Relaxed structures: F-43m BeTe(111)B on P-421m BaS3(101)

8 cells of BeTe(111)B on 2 of BaS3(101), with [10-1] along [10-1]; the film is strained by +0.6% and −0.7% in the plane and +0.1% along its normal. The learned potential PET-MAD placed the film on the substrate, for up to three pairs of terminations. DFT then relaxed up to 6 Å on each side of the interface, with the rest of the substrate held and the rest of the film rigid, and the same atoms of each slab alone.

The interface (24 Ba, 56 Be, 72 S and 56 Te atoms), relaxed in r2SCAN+rVV10:
208
Lattice="0 8.0323 0 -13.7377 0 0 0 0 56" pbc="T T F"
S -9.108 2.552 6.504
S -2.24 2.552 6.504
Ba -10.295 7.825 7.338
Ba -3.426 7.825 7.338
S -11.452 4.747 7.771
S -4.583 4.747 7.771
S -13.682 7.42 7.804
S -6.813 7.42 7.804
S -10.237 3.094 8.15
S -3.368 3.094 8.15
S -8.08 5.816 8.082
S -1.211 5.816 8.082
Ba -6.928 2.901 8.831
Ba -0.059 2.901 8.831
S -12.546 7.954 9.464
S -5.677 7.954 9.464
S -9.065 0.553 10.157
S -2.197 0.553 10.157
Ba -10.315 5.653 10.683
Ba -3.446 5.653 10.683
S -11.548 2.691 11.391
S -4.679 2.691 11.391
S -6.878 5.264 11.417
S -0.009 5.264 11.417
S -10.327 1.046 11.732
S -3.458 1.046 11.732
S -8.1 3.614 11.741
S -1.231 3.614 11.741
Ba -6.869 0.601 12.461
Ba 0 0.601 12.461
S -12.507 5.719 13.018
S -5.638 5.719 13.018
S -9.072 6.453 13.685
S -2.204 6.453 13.685
Ba -10.303 3.538 14.241
Ba -3.434 3.538 14.241
S -11.534 0.525 14.961
S -4.665 0.525 14.961
S -6.869 3.091 14.98
S 0 3.091 14.98
S -8.1 1.456 15.302
S -1.231 1.456 15.302
S -10.303 6.923 15.283
S -3.434 6.923 15.283
Ba -6.869 6.475 16.022
Ba 0 6.475 16.022
S -12.507 3.561 16.578
S -5.638 3.561 16.578
S -9.072 4.294 17.246
S -2.204 4.294 17.246
Ba -10.303 1.38 17.802
Ba -3.434 1.38 17.802
S -6.869 0.932 18.541
S 0 0.932 18.541
S -11.534 6.399 18.522
S -4.665 6.399 18.522
S -10.303 4.765 18.844
S -3.434 4.765 18.844
S -8.1 7.33 18.863
S -1.231 7.33 18.863
Ba -6.869 4.317 19.582
Ba 0 4.317 19.582
S -12.507 1.403 20.139
S -5.638 1.403 20.139
S -9.072 2.136 20.806
S -2.204 2.136 20.806
Ba -10.303 7.254 21.363
Ba -3.434 7.254 21.363
S -11.549 4.233 22.091
S -4.663 4.238 22.106
S -13.697 6.798 22.14
S -6.873 6.834 22.096
S -8.13 5.188 22.348
S -10.314 2.596 22.404
S -3.44 2.585 22.413
S -1.227 5.168 22.394
Ba -0.025 2.088 23.137
Ba -6.857 2.141 23.169
S -5.666 7.274 23.725
S -12.481 7.25 23.775
S -2.223 7.923 24.375
S -9.086 8.03 24.609
Ba -10.204 5.053 24.848
Ba -3.385 4.987 24.941
S -13.723 4.542 25.38
S -6.952 4.708 25.377
S -4.617 2.141 25.573
S -11.572 2.011 25.913
S -1.21 2.975 25.919
S -3.397 0.526 25.98
S -8.092 3.12 26
S -10.237 0.379 26.274
Ba -0.167 7.892 26.842
Ba -6.763 0.386 26.925
S -5.736 5.501 26.95
S -12.508 5.038 27.045
Be -11.813 3.205 27.553
Be -6.211 4.911 28.814
Te -1.61 5.117 29.626
Te -8.433 5.086 29.745
Te -8.454 1.065 29.842
Te -1.576 1.072 29.758
Te -5.046 3.021 29.778
Te -5.032 7.035 29.818
Te -11.893 7.099 29.759
Te -11.851 2.999 29.884
Be -3.787 1.015 30.645
Be -0.538 3.127 30.582
Be -3.8 5.024 30.649
Be -10.829 5.112 30.629
Be -0.479 7.06 30.645
Be -10.709 0.967 30.687
Be -7.326 3.036 30.721
Be -7.343 7.105 30.715
Te -10.752 1.044 33.112
Te -3.888 1.045 33.073
Te -7.322 3.062 33.128
Te -0.451 3.068 33.055
Te -10.745 5.066 33.066
Te -3.881 5.059 33.086
Te -7.319 7.07 33.125
Te -0.451 7.07 33.088
Be -13.05 1.048 33.903
Be -6.181 1.048 33.903
Be -9.616 3.056 33.903
Be -2.747 3.056 33.903
Be -13.05 5.064 33.903
Be -6.181 5.064 33.903
Be -9.616 7.072 33.903
Be -2.747 7.072 33.903
Te -13.043 1.047 36.349
Te -6.174 1.047 36.349
Te -9.609 3.056 36.349
Te -2.74 3.056 36.349
Te -13.043 5.064 36.349
Te -6.174 5.064 36.349
Te -9.609 7.072 36.349
Te -2.74 7.072 36.349
Be -8.471 1.048 37.164
Be -1.602 1.048 37.164
Be -11.905 3.056 37.164
Be -5.036 3.056 37.164
Be -8.471 5.064 37.164
Be -1.602 5.064 37.164
Be -11.905 7.072 37.164
Be -5.036 7.072 37.164
Te -8.464 1.047 39.61
Te -1.595 1.047 39.61
Te -11.899 3.056 39.61
Te -5.03 3.056 39.61
Te -8.464 5.064 39.61
Te -1.595 5.064 39.61
Te -11.899 7.072 39.61
Te -5.03 7.072 39.61
Be -10.76 1.048 40.425
Be -3.891 1.048 40.425
Be -7.326 3.056 40.425
Be -0.457 3.056 40.425
Be -10.76 5.064 40.425
Be -3.891 5.064 40.425
Be -7.326 7.072 40.425
Be -0.457 7.072 40.425
Te -10.754 1.047 42.871
Te -3.885 1.047 42.871
Te -7.319 3.056 42.871
Te -0.45 3.056 42.871
Te -10.754 5.064 42.871
Te -3.885 5.064 42.871
Te -7.319 7.072 42.871
Te -0.45 7.072 42.871
Be -13.05 1.048 43.686
Be -6.181 1.048 43.686
Be -9.616 3.056 43.686
Be -2.747 3.056 43.686
Be -13.05 5.064 43.686
Be -6.181 5.064 43.686
Be -9.616 7.072 43.686
Be -2.747 7.072 43.686
Te -13.054 1.049 46.115
Te -6.194 1.049 46.12
Te -9.633 3.049 46.114
Te -2.763 3.066 46.114
Te -13.063 5.065 46.12
Te -6.185 5.065 46.115
Te -9.632 7.082 46.114
Te -2.764 7.065 46.114
Be -1.624 1.051 46.874
Be -8.493 5.067 46.874
Be -8.487 1.051 46.974
Be -11.927 3.061 46.974
Be -5.058 3.055 46.973
Be -1.618 5.067 46.974
Be -11.927 7.071 46.973
Be -5.058 7.077 46.974
Te -8.637 1.048 49.43
Te -1.632 1.049 49.373
Te -11.866 2.945 49.434
Te -4.992 3.174 49.432
Te -8.501 5.065 49.373
Te -1.768 5.064 49.43
Te -4.997 6.961 49.434
Te -11.861 7.191 49.432
Be -4.062 1.05 49.486
Be -7.295 2.942 49.485
Be -0.43 3.171 49.484
Be -10.931 5.066 49.486
Be -0.426 6.958 49.485
Be -7.298 7.187 49.484

The strained slab of F-43m BeTe(111)B alone (56 Be and 56 Te atoms), relaxed in r2SCAN+rVV10:
112
Lattice="0 8.0323 0 -13.7377 0 0 0 0 33.6" pbc="T T F"
Te -8.467 1.026 6.917
Te -1.599 1.026 6.917
Te -11.862 3.023 6.928
Te -4.994 3.022 6.926
Te -8.497 5.042 6.87
Te -1.628 5.042 6.872
Te -11.862 7.061 6.927
Te -4.995 7.061 6.926
Be -13.053 5.042 7.133
Be -6.185 5.041 7.131
Be -7.373 2.961 7.884
Be -0.504 2.96 7.884
Be -10.741 5.042 7.95
Be -3.873 5.041 7.949
Be -7.372 7.123 7.884
Be -0.503 7.124 7.884
Be -10.618 1.026 7.977
Be -3.751 1.025 7.976
Te -7.326 3.033 10.331
Te -0.457 3.033 10.331
Te -7.326 7.05 10.331
Te -0.457 7.05 10.331
Te -10.761 1.026 10.365
Te -3.892 1.026 10.364
Te -10.748 5.042 10.357
Te -3.879 5.042 10.356
Be -13.056 1.026 11.158
Be -6.187 1.026 11.158
Be -9.621 3.034 11.158
Be -2.752 3.034 11.158
Be -13.056 5.042 11.158
Be -6.187 5.042 11.158
Be -9.621 7.05 11.158
Be -2.752 7.05 11.158
Te -13.049 1.025 13.604
Te -6.18 1.025 13.604
Te -9.614 3.033 13.604
Te -2.746 3.033 13.604
Te -13.049 5.041 13.604
Te -6.18 5.041 13.604
Te -9.614 7.049 13.604
Te -2.746 7.049 13.604
Be -8.476 1.026 14.419
Be -1.607 1.026 14.419
Be -11.911 3.034 14.419
Be -5.042 3.034 14.419
Be -8.476 5.042 14.419
Be -1.607 5.042 14.419
Be -11.911 7.05 14.419
Be -5.042 7.05 14.419
Te -8.47 1.025 16.865
Te -1.601 1.025 16.865
Te -11.904 3.033 16.865
Te -5.035 3.033 16.865
Te -8.47 5.041 16.865
Te -1.601 5.041 16.865
Te -11.904 7.049 16.865
Te -5.035 7.049 16.865
Be -10.766 1.026 17.68
Be -3.897 1.026 17.68
Be -7.331 3.034 17.68
Be -0.463 3.034 17.68
Be -10.766 5.042 17.68
Be -3.897 5.042 17.68
Be -7.331 7.05 17.68
Be -0.463 7.05 17.68
Te -10.759 1.025 20.126
Te -3.89 1.025 20.126
Te -7.325 3.033 20.126
Te -0.456 3.033 20.126
Te -10.759 5.041 20.126
Te -3.89 5.041 20.126
Te -7.325 7.049 20.126
Te -0.456 7.049 20.126
Be -13.056 1.026 20.941
Be -6.187 1.026 20.941
Be -9.621 3.034 20.941
Be -2.752 3.034 20.941
Be -13.056 5.042 20.941
Be -6.187 5.042 20.941
Be -9.621 7.05 20.941
Be -2.752 7.05 20.941
Te -13.06 1.026 23.37
Te -6.199 1.026 23.375
Te -9.639 3.027 23.368
Te -2.769 3.043 23.369
Te -13.068 5.043 23.375
Te -6.191 5.043 23.37
Te -2.77 7.043 23.368
Te -9.637 7.06 23.369
Be -1.63 1.028 24.129
Be -8.499 5.044 24.129
Be -8.493 1.029 24.229
Be -11.932 3.038 24.229
Be -5.064 3.033 24.227
Be -1.624 5.045 24.229
Be -11.932 7.049 24.227
Be -5.064 7.055 24.229
Te -1.638 1.026 26.628
Te -8.507 5.042 26.628
Te -8.642 1.026 26.685
Be -4.068 1.028 26.74
Te -11.871 2.922 26.689
Be -7.301 2.92 26.739
Be -0.435 3.148 26.739
Te -4.998 3.152 26.687
Be -10.937 5.044 26.74
Te -1.773 5.042 26.685
Te -5.002 6.939 26.689
Be -0.432 6.936 26.739
Te -11.867 7.168 26.687
Be -7.304 7.165 26.739

The interface (24 Ba, 56 Be, 72 S and 56 Te atoms), relaxed in r2SCAN+rVV10:
208
Lattice="0 8.0323 0 -13.7377 0 0 0 0 60.48" pbc="T T F"
S -9.108 2.552 7.119
S -2.24 2.552 7.119
Ba -10.295 7.825 7.953
Ba -3.426 7.825 7.953
S -11.452 4.747 8.386
S -4.583 4.747 8.386
S -13.682 7.42 8.419
S -6.813 7.42 8.419
S -8.08 5.816 8.697
S -1.211 5.816 8.697
S -10.237 3.094 8.765
S -3.368 3.094 8.765
Ba -6.928 2.901 9.446
Ba -0.059 2.901 9.446
S -12.546 7.954 10.079
S -5.677 7.954 10.079
S -9.065 0.553 10.772
S -2.197 0.553 10.772
Ba -10.315 5.653 11.298
Ba -3.446 5.653 11.298
S -11.548 2.691 12.006
S -4.679 2.691 12.006
S -6.878 5.264 12.032
S -0.009 5.264 12.032
S -10.327 1.046 12.347
S -3.458 1.046 12.347
S -8.1 3.614 12.356
S -1.231 3.614 12.356
Ba -6.869 0.601 13.076
Ba 0 0.601 13.076
S -12.507 5.719 13.632
S -5.638 5.719 13.632
S -9.072 6.453 14.3
S -2.204 6.453 14.3
Ba -10.303 3.538 14.856
Ba -3.434 3.538 14.856
S -11.534 0.525 15.576
S -4.665 0.525 15.576
S -6.869 3.091 15.595
S 0 3.091 15.595
S -8.1 1.456 15.917
S -1.231 1.456 15.917
S -10.303 6.923 15.898
S -3.434 6.923 15.898
Ba -6.869 6.475 16.637
Ba 0 6.475 16.637
S -12.507 3.561 17.193
S -5.638 3.561 17.193
S -9.072 4.294 17.861
S -2.204 4.294 17.861
Ba -10.303 1.38 18.417
Ba -3.434 1.38 18.417
S -11.534 6.399 19.137
S -4.665 6.399 19.137
S -6.869 0.932 19.156
S 0 0.932 19.156
S -10.303 4.765 19.459
S -3.434 4.765 19.459
S -8.1 7.33 19.478
S -1.231 7.33 19.478
Ba -6.869 4.317 20.197
Ba 0 4.317 20.197
S -12.507 1.403 20.754
S -5.638 1.403 20.754
S -9.072 2.136 21.421
S -2.204 2.136 21.421
Ba -10.303 7.254 21.978
Ba -3.434 7.254 21.978
S -11.538 4.248 22.712
S -4.659 4.246 22.729
S -6.883 6.801 22.692
S -0.022 6.821 22.699
S -10.312 2.597 23.022
S -3.434 2.596 23.031
S -8.113 5.16 23.011
S -1.242 5.172 23.041
Ba -6.868 2.179 23.765
Ba -0.014 2.211 23.77
S -12.516 7.322 24.285
S -5.638 7.277 24.288
S -9.106 7.957 24.94
S -2.242 7.969 24.956
Ba -10.332 4.994 25.573
Ba -3.478 4.992 25.613
S -6.863 4.662 26.176
S -11.532 2.07 26.296
S -13.672 4.864 26.263
S -4.646 2.03 26.389
S -3.398 0.402 26.621
S -10.26 0.467 26.586
S -8.094 3.048 26.61
S -1.127 3.207 26.727
Ba -6.891 0.022 27.128
Ba -0.07 0.133 27.148
S -5.754 5.227 27.829
S -12.46 5.476 27.829
Te -1.744 5.165 30.239
Te -8.644 1.082 30.346
Te -1.771 1.212 30.333
Te -12.113 3.06 30.308
Te -8.652 5.19 30.259
Te -5.25 7.227 30.4
Be -8.043 3.167 31.32
Be -0.618 3.19 31.276
Be -10.683 4.634 31.335
Be -3.778 5.64 31.334
Be -7.539 7.136 31.329
Be -3.797 0.715 31.42
Be -10.702 1.563 31.41
Be -1.203 7.17 31.37
Te -10.958 1.105 33.741
Te -4.086 1.177 33.742
Te -7.506 3.152 33.684
Te -0.652 3.16 33.708
Te -4.091 5.149 33.687
Te -10.971 5.157 33.685
Te -7.524 7.155 33.739
Te -0.636 7.167 33.71
Be -6.4 1.125 34.517
Be -13.268 1.167 34.519
Be -9.817 3.146 34.528
Be -2.919 3.17 34.528
Be -13.261 5.137 34.52
Be -6.388 5.169 34.519
Be -9.8 7.139 34.529
Be -2.948 7.166 34.533
Te -13.255 1.139 36.969
Te -6.386 1.139 36.969
Te -9.82 3.147 36.969
Te -2.951 3.147 36.969
Te -13.255 5.155 36.969
Te -6.386 5.155 36.969
Te -9.82 7.163 36.969
Te -2.951 7.163 36.969
Be -8.682 1.14 37.784
Be -1.813 1.14 37.784
Be -12.116 3.148 37.784
Be -5.247 3.148 37.784
Be -8.682 5.156 37.784
Be -1.813 5.156 37.784
Be -12.116 7.164 37.784
Be -5.247 7.164 37.784
Te -8.675 1.139 40.23
Te -1.806 1.139 40.23
Te -12.11 3.147 40.23
Te -5.241 3.147 40.23
Te -8.675 5.155 40.23
Te -1.806 5.155 40.23
Te -12.11 7.163 40.23
Te -5.241 7.163 40.23
Be -10.972 1.14 41.045
Be -4.103 1.14 41.045
Be -7.537 3.148 41.045
Be -0.668 3.148 41.045
Be -10.972 5.156 41.045
Be -4.103 5.156 41.045
Be -7.537 7.164 41.045
Be -0.668 7.164 41.045
Te -10.965 1.139 43.491
Te -4.096 1.139 43.491
Te -7.531 3.147 43.491
Te -0.662 3.147 43.491
Te -10.965 5.155 43.491
Te -4.096 5.155 43.491
Te -7.531 7.163 43.491
Te -0.662 7.163 43.491
Be -13.261 1.14 44.306
Be -6.392 1.14 44.306
Be -9.827 3.148 44.306
Be -2.958 3.148 44.306
Be -13.261 5.156 44.306
Be -6.392 5.156 44.306
Be -9.827 7.164 44.306
Be -2.958 7.164 44.306
Te -13.255 1.139 46.752
Te -6.386 1.139 46.752
Te -9.82 3.147 46.752
Te -2.951 3.147 46.752
Te -13.255 5.155 46.752
Te -6.386 5.155 46.752
Te -9.82 7.163 46.752
Te -2.951 7.163 46.752
Be -8.682 1.141 47.514
Be -12.117 3.148 47.526
Be -5.248 3.149 47.528
Be -1.813 5.157 47.514
Be -12.117 7.165 47.528
Be -5.248 7.164 47.526
Be -1.819 1.141 47.55
Be -8.688 5.157 47.55
Te -5.223 3.104 50.019
Te -12.09 3.193 50.015
Te -12.092 7.12 50.019
Te -5.221 7.21 50.015
Te -8.673 1.139 50.093
Te -1.902 1.139 50.074
Te -8.771 5.155 50.074
Te -1.805 5.155 50.093
Be -11.039 1.14 50.286
Be -0.648 3.085 50.306
Be -7.518 3.209 50.312
Be -4.17 5.156 50.286
Be -7.516 7.101 50.306
Be -0.649 7.226 50.312
Be -4.176 1.141 51.167
Be -11.045 5.157 51.167
Te -4.417 1.119 53.377
Te -11.286 5.135 53.377

The strained slab of F-43m BeTe(111)B alone (56 Be and 56 Te atoms), relaxed in r2SCAN+rVV10:
112
Lattice="0 8.0323 0 -13.7377 0 0 0 0 38.4" pbc="T T F"
Te -8.64 1.095 7.67
Te -1.77 1.164 7.67
Te -12.138 3.136 7.669
Te -1.772 5.113 7.671
Te -8.64 5.177 7.671
Te -5.269 7.155 7.669
Be -3.815 0.648 8.723
Be -10.684 1.61 8.723
Be -8.064 3.136 8.722
Be -0.653 3.139 8.664
Be -10.685 4.662 8.724
Be -3.816 5.629 8.724
Be -7.522 7.152 8.664
Be -1.195 7.154 8.722
Te -10.972 1.112 11.066
Te -4.103 1.144 11.066
Te -7.509 3.136 11.069
Te -0.659 3.137 11.087
Te -4.103 5.129 11.067
Te -10.972 5.16 11.067
Te -7.528 7.152 11.087
Te -0.64 7.153 11.069
Be -13.27 1.149 11.882
Be -6.401 1.107 11.882
Be -9.824 3.136 11.889
Be -2.933 3.136 11.881
Be -13.27 5.124 11.882
Be -6.402 5.165 11.882
Be -9.802 7.152 11.881
Be -2.956 7.153 11.889
Te -13.264 1.126 14.329
Te -6.395 1.126 14.329
Te -9.83 3.134 14.329
Te -2.961 3.134 14.329
Te -13.264 5.142 14.329
Te -6.395 5.142 14.329
Te -9.83 7.15 14.329
Te -2.961 7.15 14.329
Be -8.691 1.126 15.144
Be -1.822 1.126 15.144
Be -12.126 3.135 15.144
Be -5.257 3.135 15.144
Be -8.691 5.143 15.144
Be -1.822 5.143 15.144
Be -12.126 7.151 15.144
Be -5.257 7.151 15.144
Te -8.685 1.126 17.59
Te -1.816 1.126 17.59
Te -12.119 3.134 17.59
Te -5.25 3.134 17.59
Te -8.685 5.142 17.59
Te -1.816 5.142 17.59
Te -12.119 7.15 17.59
Te -5.25 7.15 17.59
Be -10.981 1.126 18.405
Be -4.112 1.126 18.405
Be -7.546 3.135 18.405
Be -0.678 3.135 18.405
Be -10.981 5.143 18.405
Be -4.112 5.143 18.405
Be -7.546 7.151 18.405
Be -0.678 7.151 18.405
Te -10.974 1.126 20.851
Te -4.106 1.126 20.851
Te -7.54 3.134 20.851
Te -0.671 3.134 20.851
Te -10.974 5.142 20.851
Te -4.106 5.142 20.851
Te -7.54 7.15 20.851
Te -0.671 7.15 20.851
Be -13.27 1.126 21.666
Be -6.402 1.126 21.666
Be -9.836 3.135 21.666
Be -2.967 3.135 21.666
Be -13.27 5.143 21.666
Be -6.402 5.143 21.666
Be -9.836 7.151 21.666
Be -2.967 7.151 21.666
Te -13.264 1.126 24.112
Te -6.395 1.126 24.112
Te -9.83 3.134 24.112
Te -2.961 3.134 24.112
Te -13.264 5.142 24.112
Te -6.395 5.142 24.112
Te -9.83 7.15 24.112
Te -2.961 7.15 24.112
Be -8.692 1.127 24.874
Be -1.829 1.127 24.911
Be -12.126 3.134 24.886
Be -5.258 3.135 24.888
Be -8.698 5.143 24.911
Be -1.823 5.143 24.874
Be -12.126 7.152 24.888
Be -5.258 7.151 24.886
Te -1.912 1.126 27.434
Te -5.233 3.09 27.38
Te -12.099 3.18 27.375
Te -8.781 5.142 27.434
Te -12.101 7.106 27.38
Te -5.23 7.196 27.375
Te -8.683 1.126 27.453
Te -1.814 5.142 27.453
Be -11.049 1.127 27.646
Be -4.18 5.143 27.646
Be -0.657 3.072 27.666
Be -7.528 3.196 27.673
Be -7.526 7.088 27.666
Be -0.659 7.212 27.673
Be -4.186 1.128 28.527
Be -11.055 5.144 28.527
Te -4.427 1.106 30.738
Te -11.295 5.122 30.738
